Relaxed structures from a DFT study of Zn on Cu's site at the 1/2⟨110⟩ 60° dislocation in Cu (Fm-3m)

They can include metastable forms and reference structures, such as a clean host or a free molecule. Learned potentials proposed many of the starting structures, and made any amorphous part.

The defect in the dipole's cell (Cu629Zn), relaxed in PBEsol with the first 426 atoms held:
630
Lattice="38.3183 0 -0.6299 1.134 24.7042 0.6525 0 0 7.559" pbc="T T T"
Cu 18.339 0.992 -0.262
Cu 37.302 9.267 -0.253
Cu 22.832 0.849 -0.23
Cu 27.319 0.823 -0.156
Cu 19.851 2.97 -0.183
Cu 34.447 11.239 -0.177
Cu 31.819 0.883 -0.057
Cu 24.316 2.868 -0.147
Cu 28.772 2.868 -0.083
Cu 25.798 4.902 -0.086
Cu 21.376 4.965 -0.121
Cu 16.905 5.121 -0.135
Cu 22.924 6.986 -0.073
Cu 27.272 6.958 -0.053
Cu 31.613 7.018 -0.056
Cu 18.603 7.118 -0.092
Cu 35.933 7.139 -0.117
Cu 33.022 9.123 -0.106
Cu 30.176 11.139 -0.064
Cu 31.607 13.244 -0.091
Cu 33.232 2.956 -0.027
Cu 37.722 3.107 0.033
Cu 30.205 4.933 -0.049
Cu 34.618 5.036 -0.019
Cu 24.434 9.028 -0.037
Cu 28.729 9.04 -0.048
Cu 20.152 9.137 -0.045
Cu 25.911 11.092 -0.016
Cu 21.645 11.161 -0.004
Cu 23.115 13.19 0.03
Cu 27.36 13.18 -0.005
Cu 28.777 15.287 0.007
Cu 30.151 17.4 0.036
Cu 24.568 15.238 0.063
Cu 20.353 15.375 0.083
Cu 25.974 17.339 0.115
Cu 21.868 17.389 0.132
Cu 24.024 19.441 0.17
Cu 28.649 19.459 0.201
Cu 1.882 7.311 0.271
Cu 25.514 21.459 0.269
Cu 22.476 23.546 0.329
Cu 30.078 21.494 0.379
Cu 26.986 23.493 0.387
Cu 31.522 23.528 0.525
Cu 0.779 5.183 0.729
Cu 3.948 3.23 0.837
Cu 20.588 0.906 1.011
Cu 16.083 1.089 0.986
Cu 11.574 1.232 0.953
Cu 8.514 3.272 1.002
Cu 5.376 5.264 1.049
Cu 25.073 0.823 1.06
Cu 22.087 2.905 1.091
Cu 26.544 2.857 1.143
Cu 17.604 3.058 1.067
Cu 13.071 3.241 1.051
Cu 19.151 5.034 1.129
Cu 14.624 5.216 1.125
Cu 9.965 5.306 1.124
Cu 38.073 7.225 1.056
Cu 35.164 9.186 1.094
Cu 33.741 13.292 1.095
Cu 29.57 0.842 1.157
Cu 34.068 0.947 1.237
Cu 31.001 2.902 1.207
Cu 23.59 4.921 1.154
Cu 28.002 4.907 1.194
Cu 32.408 4.977 1.225
Cu 20.756 7.04 1.176
Cu 25.098 6.959 1.198
Cu 29.444 6.98 1.209
Cu 33.777 7.071 1.185
Cu 16.478 7.215 1.163
Cu 8.213 7.37 1.197
Cu 12.332 7.409 1.169
Cu 26.582 9.021 1.222
Cu 22.288 9.067 1.22
Cu 30.876 9.075 1.191
Cu 18.027 9.23 1.212
Cu 13.807 9.441 1.219
Cu 28.043 11.108 1.226
Cu 32.311 11.181 1.15
Cu 29.481 13.21 1.22
Cu 30.89 15.311 1.211
Cu 32.265 17.403 1.168
Cu 35.471 3.026 1.258
Cu 36.843 5.107 1.274
Cu 23.778 11.107 1.253
Cu 19.519 11.247 1.256
Cu 15.279 11.455 1.26
Cu 25.239 13.164 1.277
Cu 20.992 13.262 1.296
Cu 16.753 13.47 1.3
Cu 22.46 15.28 1.336
Cu 26.672 15.254 1.301
Cu 18.243 15.485 1.344
Cu 4.005 7.338 1.35
Cu 23.921 17.324 1.386
Cu 28.05 17.378 1.352
Cu 19.789 17.499 1.393
Cu 15.524 17.684 1.382
Cu 26.353 19.438 1.435
Cu 21.692 19.502 1.432
Cu 17.148 19.687 1.429
Cu 30.935 19.482 1.532
Cu 23.237 21.484 1.509
Cu 18.7 21.659 1.49
Cu 14.21 21.822 1.469
Cu 15.713 23.815 1.548
Cu 27.796 21.473 1.567
Cu 24.729 23.501 1.611
Cu 20.22 23.628 1.573
Cu 32.362 21.517 1.75
Cu 29.252 23.505 1.707
Cu 33.785 23.576 1.852
Cu 1.669 3.186 1.986
Cu 13.827 1.177 2.232
Cu 6.231 3.251 2.2
Cu 3.078 5.236 2.17
Cu 22.832 0.849 2.29
Cu 18.339 0.992 2.257
Cu 19.851 2.97 2.336
Cu 15.343 3.156 2.32
Cu 10.794 3.279 2.294
Cu 37.302 9.267 2.267
Cu 34.447 11.239 2.343
Cu 27.319 0.823 2.363
Cu 24.316 2.868 2.373
Cu 28.772 2.868 2.437
Cu 25.798 4.902 2.434
Cu 21.376 4.965 2.399
Cu 16.905 5.121 2.384
Cu 7.662 5.286 2.365
Cu 12.299 5.29 2.387
Cu 22.924 6.986 2.447
Cu 18.603 7.118 2.427
Cu 35.933 7.139 2.403
Cu 14.389 7.326 2.424
Cu 10.282 7.41 2.438
Cu 33.022 9.123 2.414
Cu 31.607 13.244 2.429
Cu 33.018 15.344 2.383
Cu 31.819 0.883 2.463
Cu 33.232 2.956 2.492
Cu 30.205 4.933 2.47
Cu 34.618 5.036 2.501
Cu 27.272 6.958 2.466
Cu 31.613 7.018 2.463
Cu 6.117 7.343 2.503
Cu 24.434 9.028 2.483
Cu 28.729 9.04 2.472
Cu 20.152 9.137 2.475
Cu 15.915 9.339 2.473
Cu 11.7 9.499 2.49
Cu 25.911 11.092 2.504
Cu 30.176 11.139 2.456
Cu 21.645 11.161 2.515
Cu 17.398 11.351 2.517
Cu 13.156 11.537 2.525
Cu 23.115 13.19 2.549
Cu 27.36 13.18 2.514
Cu 28.777 15.287 2.526
Cu 37.722 3.107 2.552
Cu 18.872 13.364 2.558
Cu 14.627 13.561 2.56
Cu 24.568 15.238 2.583
Cu 20.353 15.375 2.603
Cu 16.121 15.583 2.602
Cu 25.974 17.339 2.635
Cu 30.151 17.4 2.555
Cu 21.868 17.389 2.652
Cu 17.672 17.601 2.65
Cu 24.025 19.441 2.689
Cu 28.649 19.459 2.72
Cu 19.401 19.596 2.692
Cu 14.919 19.76 2.68
Cu 16.449 21.751 2.742
Cu 1.882 7.311 2.79
Cu 25.514 21.459 2.788
Cu 20.964 21.561 2.758
Cu 22.476 23.546 2.849
Cu 17.964 23.725 2.821
Cu 13.468 23.881 2.791
Cu 30.078 21.494 2.898
Cu 26.986 23.493 2.907
Cu 31.522 23.528 3.045
Cu 0.779 5.183 3.249
Cu 3.948 3.23 3.357
Cu 20.588 0.906 3.531
Cu 16.083 1.089 3.505
Cu 11.574 1.232 3.472
Cu 8.514 3.272 3.521
Cu 25.073 0.823 3.579
Cu 22.087 2.905 3.61
Cu 17.604 3.058 3.587
Cu 13.071 3.241 3.571
Cu 19.151 5.034 3.649
Cu 14.624 5.216 3.644
Cu 5.376 5.264 3.569
Cu 9.965 5.306 3.644
Cu 38.073 7.225 3.576
Cu 35.164 9.186 3.614
Cu 33.741 13.292 3.615
Cu 29.57 0.842 3.676
Cu 26.544 2.857 3.662
Cu 31.001 2.902 3.727
Cu 23.59 4.921 3.674
Cu 28.002 4.907 3.713
Cu 32.408 4.977 3.744
Cu 20.756 7.04 3.696
Cu 25.098 6.959 3.718
Cu 29.444 6.98 3.729
Cu 33.777 7.071 3.705
Cu 16.478 7.215 3.683
Cu 8.213 7.37 3.717
Cu 12.332 7.409 3.689
Cu 26.582 9.021 3.741
Cu 22.288 9.067 3.739
Cu 30.876 9.075 3.711
Cu 18.027 9.23 3.732
Cu 13.807 9.441 3.739
Cu 28.043 11.108 3.746
Cu 32.311 11.181 3.669
Cu 29.481 13.21 3.74
Cu 30.89 15.311 3.731
Cu 32.265 17.403 3.688
Cu 34.068 0.947 3.757
Cu 35.471 3.026 3.777
Cu 36.843 5.107 3.793
Cu 23.778 11.107 3.772
Cu 19.519 11.247 3.776
Cu 15.279 11.455 3.779
Cu 25.239 13.164 3.796
Cu 20.992 13.262 3.816
Cu 16.753 13.47 3.819
Cu 26.672 15.254 3.821
Cu 4.005 7.338 3.87
Cu 22.46 15.28 3.855
Cu 18.243 15.485 3.864
Cu 23.921 17.324 3.905
Cu 28.05 17.378 3.872
Cu 19.789 17.499 3.913
Cu 15.524 17.684 3.902
Cu 17.148 19.687 3.948
Cu 26.353 19.438 3.955
Cu 21.692 19.502 3.951
Cu 23.237 21.484 4.028
Cu 18.7 21.659 4.01
Cu 14.21 21.822 3.989
Cu 30.935 19.482 4.052
Cu 27.796 21.473 4.087
Cu 24.729 23.501 4.13
Cu 20.22 23.628 4.093
Cu 15.713 23.815 4.068
Cu 29.252 23.505 4.226
Cu 32.362 21.517 4.27
Cu 33.785 23.576 4.372
Cu 1.669 3.186 4.505
Cu 6.231 3.251 4.719
Cu 3.078 5.236 4.69
Cu 22.832 0.849 4.81
Cu 18.339 0.992 4.777
Cu 13.827 1.177 4.751
Cu 15.343 3.156 4.84
Cu 10.794 3.279 4.814
Cu 37.302 9.267 4.786
Cu 27.319 0.823 4.883
Cu 24.316 2.868 4.892
Cu 19.851 2.97 4.856
Cu 21.376 4.965 4.919
Cu 16.905 5.121 4.904
Cu 7.662 5.286 4.885
Cu 12.299 5.29 4.907
Cu 18.603 7.118 4.947
Cu 35.933 7.139 4.922
Cu 14.389 7.326 4.943
Cu 33.022 9.123 4.934
Cu 34.447 11.239 4.862
Cu 31.607 13.244 4.948
Cu 33.018 15.344 4.902
Cu 31.819 0.883 4.982
Cu 28.772 2.868 4.956
Cu 33.232 2.956 5.012
Cu 25.798 4.902 4.953
Cu 30.205 4.933 4.99
Cu 34.618 5.036 5.02
Cu 22.924 6.986 4.966
Cu 27.272 6.958 4.986
Cu 31.613 7.018 4.983
Cu 6.117 7.343 5.022
Cu 10.282 7.41 4.958
Cu 24.434 9.028 5.003
Cu 28.729 9.04 4.992
Cu 20.152 9.137 4.994
Cu 15.915 9.339 4.992
Cu 11.7 9.499 5.01
Cu 25.911 11.092 5.023
Cu 30.176 11.139 4.975
Cu 21.645 11.161 5.035
Cu 17.398 11.351 5.037
Cu 13.156 11.537 5.045
Cu 27.36 13.18 5.034
Cu 28.777 15.287 5.046
Cu 37.722 3.107 5.072
Cu 23.115 13.19 5.069
Cu 18.872 13.364 5.078
Cu 14.627 13.561 5.08
Cu 24.568 15.238 5.102
Cu 20.353 15.375 5.122
Cu 16.121 15.583 5.122
Cu 30.151 17.4 5.075
Cu 25.974 17.339 5.155
Cu 21.868 17.389 5.172
Cu 17.672 17.601 5.17
Cu 24.024 19.441 5.209
Cu 28.649 19.459 5.24
Cu 19.401 19.596 5.211
Cu 14.919 19.76 5.199
Cu 1.882 7.311 5.31
Cu 25.514 21.459 5.308
Cu 20.964 21.561 5.278
Cu 16.449 21.751 5.262
Cu 17.964 23.725 5.341
Cu 13.468 23.881 5.311
Cu 30.078 21.494 5.418
Cu 22.476 23.546 5.368
Cu 26.986 23.493 5.427
Cu 31.522 23.528 5.564
Cu 0.779 5.183 5.768
Cu 3.948 3.23 5.877
Cu 16.083 1.089 6.025
Cu 11.574 1.232 5.992
Cu 8.514 3.272 6.041
Cu 25.073 0.823 6.099
Cu 20.588 0.906 6.05
Cu 22.087 2.905 6.13
Cu 17.604 3.058 6.107
Cu 13.071 3.241 6.09
Cu 5.376 5.264 6.088
Cu 38.073 7.225 6.096
Cu 35.164 9.186 6.133
Cu 33.741 13.292 6.134
Cu 29.57 0.842 6.196
Cu 26.544 2.857 6.182
Cu 31.001 2.902 6.247
Cu 23.59 4.921 6.194
Cu 28.002 4.907 6.233
Cu 19.151 5.034 6.168
Cu 14.624 5.216 6.164
Cu 9.965 5.306 6.164
Cu 20.756 7.04 6.215
Cu 25.098 6.959 6.237
Cu 29.444 6.98 6.249
Cu 33.777 7.071 6.224
Cu 16.478 7.215 6.202
Cu 8.213 7.37 6.236
Cu 12.332 7.409 6.209
Cu 30.876 9.075 6.231
Cu 32.311 11.181 6.189
Cu 32.265 17.403 6.207
Cu 34.068 0.947 6.277
Cu 35.471 3.026 6.297
Cu 32.408 4.977 6.264
Cu 36.843 5.107 6.313
Cu 26.582 9.021 6.261
Cu 22.288 9.067 6.259
Cu 18.027 9.23 6.251
Cu 13.807 9.441 6.258
Cu 23.778 11.107 6.292
Cu 28.043 11.108 6.265
Cu 19.519 11.247 6.296
Cu 15.279 11.455 6.299
Cu 25.239 13.164 6.316
Cu 29.481 13.21 6.259
Cu 20.992 13.262 6.335
Cu 16.753 13.47 6.339
Cu 26.672 15.254 6.34
Cu 30.89 15.311 6.251
Cu 4.005 7.338 6.389
Cu 22.46 15.28 6.375
Cu 18.243 15.485 6.384
Cu 23.921 17.324 6.425
Cu 28.05 17.378 6.392
Cu 19.789 17.499 6.433
Cu 15.524 17.684 6.422
Cu 26.353 19.438 6.475
Cu 21.692 19.502 6.471
Cu 17.148 19.687 6.468
Cu 23.237 21.484 6.548
Cu 18.7 21.659 6.53
Cu 14.21 21.822 6.509
Cu 30.935 19.482 6.572
Cu 27.796 21.473 6.606
Cu 24.729 23.501 6.65
Cu 20.22 23.628 6.614
Cu 15.713 23.815 6.588
Cu 29.252 23.505 6.746
Cu 32.362 21.517 6.789
Cu 33.785 23.576 6.892
Cu 1.669 3.186 7.025
Cu 6.231 3.251 7.239
Cu 3.078 5.236 7.209
Cu 13.827 1.177 7.271
Cu 10.794 3.279 7.334
Cu 15.343 3.156 7.359
Cu 7.662 5.286 7.405
Cu 12.299 5.29 7.426
Cu 33.018 15.344 7.422
Cu 6.117 7.343 7.542
Cu 14.389 7.326 7.463
Cu 10.282 7.41 7.478
Cu 15.915 9.339 7.512
Cu 11.7 9.499 7.53
Cu 17.398 11.351 7.556
Cu 13.156 11.537 7.565
Cu 18.872 13.364 7.599
Cu 14.627 13.561 7.599
Cu 16.121 15.583 7.641
Cu 17.672 17.601 7.689
Cu 19.401 19.596 7.732
Cu 14.919 19.76 7.72
Cu 20.964 21.561 7.798
Cu 16.449 21.751 7.781
Cu 13.468 23.881 7.83
Cu 17.964 23.725 7.86
Cu 36.321 1.027 0.007
Cu 33.238 19.514 0.435
Cu 34.637 21.572 0.59
Cu 36.043 23.65 0.635
Cu 2.518 1.18 0.718
Cu 37.769 19.652 0.662
Cu 39.145 21.735 0.675
Cu 36.516 17.537 0.842
Cu 7.054 1.239 0.867
Cu 38.009 13.445 0.907
Cu 36.582 11.313 0.997
Cu 35.154 15.407 1.003
Cu 9.595 9.493 1.25
Cu 5.38 9.432 1.329
Cu 6.791 11.534 1.326
Cu 11.032 11.574 1.276
Cu 8.23 13.636 1.324
Cu 12.496 13.624 1.303
Cu 9.697 15.72 1.334
Cu 13.987 15.659 1.338
Cu 6.853 17.767 1.341
Cu 3.875 19.789 1.327
Cu 2.232 23.813 1.327
Cu 2.533 11.459 1.441
Cu 3.963 13.564 1.392
Cu 1.105 15.569 1.444
Cu 5.405 15.66 1.35
Cu 2.488 17.684 1.355
Cu 11.189 17.778 1.361
Cu 8.292 19.838 1.368
Cu 12.704 19.812 1.406
Cu 5.295 21.854 1.356
Cu 9.754 21.883 1.422
Cu 6.733 23.906 1.413
Cu 1.119 9.351 1.524
Cu 11.227 23.914 1.505
Cu 0.259 1.11 1.93
Cu 35.526 19.575 1.855
Cu 36.898 21.654 1.903
Cu 38.299 23.735 1.926
Cu 38.657 17.618 2.028
Cu 4.785 1.219 2.052
Cu 9.318 1.248 2.18
Cu 38.715 11.395 2.162
Cu 37.287 15.493 2.156
Cu 34.389 17.446 2.241
Cu 35.876 13.362 2.261
Cu 36.321 1.027 2.526
Cu 7.491 9.459 2.54
Cu 4.665 11.501 2.633
Cu 8.911 11.565 2.555
Cu 6.099 13.602 2.61
Cu 10.362 13.648 2.569
Cu 3.245 15.617 2.65
Cu 7.55 15.704 2.6
Cu 11.844 15.705 2.594
Zn 4.669 17.733 2.609
Cu 13.36 17.744 2.632
Cu 9.017 17.785 2.611
Cu 1.669 19.722 2.579
Cu 6.095 19.828 2.61
Cu 10.497 19.837 2.648
Cu 3.063 21.805 2.589
Cu 7.528 21.881 2.648
Cu 4.482 23.873 2.623
Cu 3.255 9.404 2.668
Cu 1.824 13.512 2.715
Cu 11.981 21.867 2.71
Cu 8.984 23.921 2.724
Cu 33.238 19.514 2.955
Cu 34.637 21.572 3.109
Cu 2.518 1.18 3.238
Cu 37.769 19.652 3.182
Cu 39.145 21.735 3.194
Cu 36.043 23.651 3.155
Cu 7.055 1.239 3.387
Cu 38.009 13.445 3.427
Cu 36.516 17.537 3.362
Cu 36.582 11.314 3.517
Cu 35.154 15.407 3.523
Cu 5.38 9.432 3.849
Cu 9.595 9.493 3.769
Cu 6.791 11.534 3.846
Cu 11.032 11.574 3.796
Cu 8.23 13.636 3.844
Cu 12.496 13.624 3.822
Cu 2.232 23.813 3.846
Cu 3.963 13.565 3.912
Cu 5.404 15.66 3.883
Cu 9.697 15.72 3.853
Cu 13.987 15.659 3.858
Cu 2.489 17.683 3.889
Cu 6.853 17.767 3.874
Cu 11.189 17.778 3.881
Cu 3.875 19.789 3.861
Cu 8.292 19.838 3.888
Cu 12.704 19.812 3.926
Cu 5.296 21.854 3.877
Cu 9.754 21.883 3.941
Cu 6.733 23.906 3.932
Cu 1.119 9.351 4.043
Cu 2.533 11.459 3.961
Cu 1.106 15.569 3.965
Cu 11.227 23.914 4.025
Cu 0.259 1.111 4.449
Cu 35.526 19.575 4.374
Cu 36.898 21.654 4.423
Cu 38.299 23.735 4.446
Cu 38.656 17.619 4.549
Cu 4.785 1.219 4.572
Cu 9.318 1.248 4.7
Cu 38.716 11.396 4.681
Cu 37.288 15.493 4.675
Cu 35.876 13.362 4.781
Cu 34.388 17.446 4.761
Cu 36.321 1.027 5.046
Cu 7.491 9.459 5.059
Cu 8.911 11.565 5.075
Cu 6.1 13.602 5.131
Cu 10.363 13.648 5.088
Cu 7.551 15.703 5.121
Cu 11.844 15.705 5.113
Cu 4.668 17.732 5.138
Cu 9.018 17.784 5.133
Cu 1.669 19.722 5.099
Cu 6.086 19.817 5.131
Cu 3.061 21.806 5.111
Cu 4.481 23.872 5.143
Cu 3.256 9.405 5.188
Cu 4.666 11.502 5.152
Cu 1.827 13.517 5.234
Cu 3.252 15.628 5.17
Cu 13.36 17.744 5.152
Cu 10.496 19.837 5.167
Cu 7.524 21.877 5.168
Cu 11.98 21.866 5.23
Cu 8.982 23.919 5.244
Cu 33.237 19.514 5.475
Cu 34.637 21.572 5.629
Cu 37.769 19.652 5.701
Cu 39.144 21.735 5.714
Cu 36.043 23.65 5.675
Cu 2.518 1.18 5.758
Cu 7.054 1.239 5.906
Cu 38.01 13.446 5.946
Cu 36.514 17.538 5.882
Cu 36.582 11.314 6.036
Cu 35.154 15.407 6.043
Cu 9.595 9.492 6.289
Cu 11.032 11.574 6.316
Cu 12.496 13.624 6.342
Cu 5.38 9.433 6.368
Cu 6.792 11.533 6.365
Cu 3.964 13.568 6.432
Cu 8.232 13.636 6.364
Cu 5.403 15.671 6.396
Cu 9.698 15.719 6.373
Cu 13.988 15.659 6.377
Cu 2.498 17.685 6.401
Cu 6.843 17.765 6.387
Cu 11.19 17.778 6.4
Cu 3.877 19.779 6.374
Cu 8.29 19.836 6.407
Cu 12.704 19.812 6.446
Cu 5.294 21.85 6.396
Cu 2.231 23.814 6.366
Cu 2.533 11.461 6.481
Cu 1.108 15.571 6.484
Cu 9.752 21.882 6.461
Cu 6.732 23.904 6.452
Cu 11.226 23.913 6.545
Cu 1.119 9.351 6.563
Cu 35.525 19.575 6.894
Cu 36.898 21.654 6.943
Cu 0.259 1.111 6.969
Cu 38.299 23.735 6.966
Cu 4.785 1.219 7.091
Cu 38.655 17.62 7.065
Cu 9.318 1.248 7.22
Cu 38.716 11.396 7.201
Cu 37.287 15.493 7.195
Cu 35.876 13.362 7.3
Cu 34.388 17.446 7.281
Cu 7.491 9.459 7.579
Cu 8.911 11.565 7.595
Cu 6.1 13.602 7.647
Cu 10.363 13.648 7.609
Cu 7.551 15.703 7.639
Cu 11.844 15.705 7.633
Cu 4.669 17.732 7.638
Cu 9.018 17.784 7.649
Cu 1.669 19.723 7.617
Cu 6.086 19.817 7.648
Cu 3.061 21.806 7.627
Cu 3.256 9.405 7.708
Cu 4.666 11.502 7.672
Cu 3.252 15.629 7.687
Cu 13.36 17.744 7.672
Cu 10.496 19.837 7.687
Cu 7.524 21.877 7.687
Cu 11.98 21.866 7.749
Cu 4.481 23.872 7.663
Cu 1.827 13.517 7.754
Cu 8.982 23.919 7.764

The defect in the perfect supercell (Cu242Zn), relaxed in PBEsol with the first 39 atoms held:
243
Lattice="19.6389 0 1.2598 10.9105 18.5157 1.2598 0 0 7.559" pbc="T T T"
Cu 6.546 6.172 1.26
Cu 8.001 8.229 1.26
Cu 7.274 4.115 2.52
Cu 8.728 6.172 2.52
Cu 5.819 8.229 2.52
Cu 10.183 8.229 2.52
Cu 23.276 8.229 2.52
Cu 16.002 10.287 2.52
Cu 20.366 10.287 2.52
Cu 17.457 12.344 2.52
Cu 18.912 14.401 2.52
Cu 6.546 6.172 3.78
Cu 8.001 8.229 3.78
Cu 18.184 10.287 3.78
Cu 19.639 12.344 3.78
Cu 7.274 4.115 5.039
Cu 8.728 6.172 5.039
Cu 5.819 8.229 5.039
Cu 10.183 8.229 5.039
Cu 23.276 8.229 5.039
Cu 16.002 10.287 5.039
Cu 20.366 10.287 5.039
Cu 17.457 12.344 5.039
Cu 18.912 14.401 5.039
Cu 6.546 6.172 6.299
Cu 8.001 8.229 6.299
Cu 18.184 10.287 6.299
Cu 19.639 12.344 6.299
Cu 7.274 4.115 7.559
Cu 8.728 6.172 7.559
Cu 5.819 8.229 7.559
Cu 10.183 8.229 7.559
Cu 23.276 8.229 7.559
Cu 16.002 10.287 7.559
Cu 20.366 10.287 7.559
Cu 17.457 12.344 7.559
Cu 18.912 14.401 7.559
Cu 18.184 10.287 8.819
Cu 19.639 12.344 8.819
Cu 2.19 -0.001 1.262
Cu 6.548 0 1.26
Cu 10.908 0 1.26
Cu 15.26 -0.001 1.267
Cu 3.64 2.058 1.26
Cu 8.001 2.058 1.26
Cu 12.363 2.058 1.26
Cu 16.724 2.07 1.267
Cu 5.092 4.115 1.26
Cu 9.456 4.115 1.26
Cu 13.819 4.116 1.26
Cu 10.91 6.172 1.26
Cu 15.274 6.174 1.26
Cu 12.365 8.229 1.26
Cu 9.456 10.285 1.26
Cu 13.82 10.286 1.26
Cu 10.911 12.341 1.26
Cu 12.367 14.398 1.26
Cu 10.927 18.513 1.266
Cu 4.369 0 2.52
Cu 8.727 0 2.52
Cu 13.085 0 2.522
Cu 17.458 -0.001 2.53
Cu 1.457 2.056 2.52
Cu 5.82 2.058 2.52
Cu 10.182 2.058 2.52
Cu 14.543 2.061 2.521
Cu 18.913 2.058 2.521
Cu 2.909 4.114 2.52
Cu 11.637 4.115 2.52
Cu 15.999 4.121 2.522
Cu 20.367 4.114 2.52
Cu 4.364 6.172 2.52
Cu 13.092 6.173 2.52
Cu 17.457 6.174 2.52
Cu 21.821 6.172 2.52
Cu 14.547 8.23 2.519
Cu 18.912 8.23 2.52
Cu 7.274 10.286 2.52
Cu 11.638 10.285 2.519
Cu 24.73 10.286 2.52
Cu 8.729 12.341 2.52
Cu 13.094 12.342 2.52
Cu 21.821 12.343 2.52
Cu 26.185 12.342 2.52
Cu 10.187 14.393 2.522
Cu 14.549 14.401 2.52
Cu 23.275 14.4 2.52
Cu 27.64 14.396 2.521
Cu 29.101 16.444 2.528
Cu 11.644 16.454 2.521
Cu 16.004 16.458 2.52
Cu 20.365 16.458 2.52
Cu 24.727 16.456 2.521
Cu 2.19 -0.001 3.778
Cu 6.548 0 3.78
Cu 10.906 0 3.78
Cu 15.27 0.002 3.78
Cu 3.639 2.057 3.78
Cu 8.001 2.057 3.78
Cu 12.362 2.059 3.78
Cu 16.726 2.061 3.78
Cu 5.092 4.115 3.78
Cu 9.456 4.114 3.78
Cu 13.818 4.117 3.78
Cu 18.183 4.116 3.78
Cu 10.91 6.172 3.78
Cu 15.273 6.176 3.78
Cu 19.639 6.172 3.78
Cu 12.365 8.229 3.78
Cu 16.729 8.231 3.78
Cu 21.094 8.229 3.78
Cu 9.456 10.285 3.78
Cu 13.82 10.286 3.78
Cu 22.548 10.286 3.78
Cu 10.912 12.339 3.78
Cu 15.275 12.344 3.78
Cu 24.003 12.344 3.78
Cu 12.368 14.398 3.78
Cu 16.73 14.401 3.78
Cu 21.094 14.401 3.78
Cu 25.458 14.401 3.78
Cu 13.824 16.456 3.78
Cu 18.185 16.458 3.78
Cu 22.546 16.458 3.78
Cu 26.912 16.456 3.782
Cu 10.916 18.512 3.78
Cu 4.368 0 5.04
Cu 8.728 0 5.04
Cu 13.085 0 5.038
Cu 17.457 -0.001 5.031
Cu 1.459 2.058 5.04
Cu 5.821 2.058 5.04
Cu 10.182 2.058 5.04
Cu 14.542 2.061 5.039
Cu 18.913 2.058 5.038
Cu 2.911 4.115 5.04
Cu 11.637 4.115 5.04
Cu 15.999 4.121 5.038
Cu 20.366 4.114 5.04
Cu 4.364 6.172 5.039
Cu 13.092 6.173 5.04
Cu 17.457 6.174 5.04
Cu 21.821 6.172 5.039
Cu 14.547 8.23 5.04
Cu 18.912 8.23 5.039
Cu 7.273 10.285 5.039
Cu 11.638 10.285 5.04
Cu 24.73 10.287 5.039
Cu 8.729 12.341 5.04
Cu 13.094 12.342 5.04
Cu 21.821 12.344 5.04
Cu 26.185 12.344 5.04
Cu 10.187 14.393 5.039
Cu 14.549 14.4 5.04
Cu 23.276 14.401 5.04
Cu 27.642 14.399 5.04
Cu 11.643 16.454 5.039
Cu 16.004 16.458 5.04
Cu 20.366 16.458 5.039
Cu 24.729 16.459 5.04
Cu 29.099 16.453 5.041
Cu 2.189 0 6.3
Cu 6.547 0 6.3
Cu 10.908 -0.001 6.299
Cu 15.259 0 6.293
Cu 3.64 2.058 6.3
Cu 8.002 2.058 6.299
Cu 12.363 2.057 6.3
Cu 16.724 2.071 6.293
Cu 5.093 4.115 6.299
Cu 9.456 4.115 6.299
Cu 13.819 4.116 6.3
Cu 18.184 4.119 6.299
Cu 10.91 6.172 6.299
Cu 15.274 6.174 6.3
Cu 19.639 6.173 6.299
Cu 12.365 8.229 6.3
Cu 16.73 8.231 6.299
Cu 21.094 8.229 6.299
Cu 9.456 10.284 6.299
Cu 13.82 10.286 6.3
Cu 22.548 10.286 6.299
Cu 10.911 12.34 6.3
Cu 15.275 12.344 6.299
Cu 24.003 12.344 6.3
Cu 12.367 14.398 6.3
Cu 16.73 14.401 6.299
Cu 21.093 14.401 6.299
Cu 25.458 14.401 6.3
Cu 13.823 16.458 6.3
Cu 18.185 16.458 6.299
Cu 22.546 16.458 6.299
Cu 26.912 16.456 6.299
Cu 10.926 18.514 6.293
Cu 4.367 0 7.559
Cu 8.728 0 7.559
Cu 13.087 -0.001 7.56
Zn 17.457 -0.001 7.56
Cu 1.46 2.058 7.56
Cu 5.821 2.058 7.559
Cu 10.182 2.057 7.559
Cu 14.544 2.059 7.56
Cu 18.921 2.07 7.559
Cu 2.911 4.115 7.559
Cu 11.637 4.115 7.559
Cu 16.001 4.12 7.56
Cu 20.37 4.119 7.559
Cu 4.364 6.172 7.559
Cu 13.092 6.172 7.559
Cu 17.457 6.175 7.559
Cu 21.822 6.173 7.559
Cu 14.547 8.23 7.559
Cu 18.912 8.23 7.559
Cu 7.273 10.285 7.559
Cu 11.638 10.285 7.559
Cu 24.73 10.286 7.559
Cu 8.728 12.339 7.559
Cu 13.093 12.343 7.559
Cu 21.821 12.344 7.559
Cu 26.185 12.342 7.559
Cu 10.185 14.395 7.56
Cu 14.548 14.401 7.559
Cu 23.274 14.4 7.559
Cu 27.64 14.396 7.559
Cu 29.101 16.443 7.555
Cu 11.643 16.455 7.56
Cu 16.004 16.458 7.559
Cu 20.365 16.458 7.559
Cu 24.726 16.457 7.559
Cu 18.184 4.119 8.82
Cu 19.64 6.173 8.819
Cu 16.729 8.231 8.819
Cu 21.094 8.23 8.819
Cu 22.548 10.286 8.819
Cu 15.275 12.344 8.819
Cu 24.002 12.342 8.819
Cu 16.73 14.401 8.819
Cu 21.093 14.4 8.819
Cu 25.454 14.396 8.819
Cu 26.904 16.444 8.82
Cu 13.823 16.458 8.819
Cu 18.184 16.458 8.819
Cu 22.545 16.457 8.819
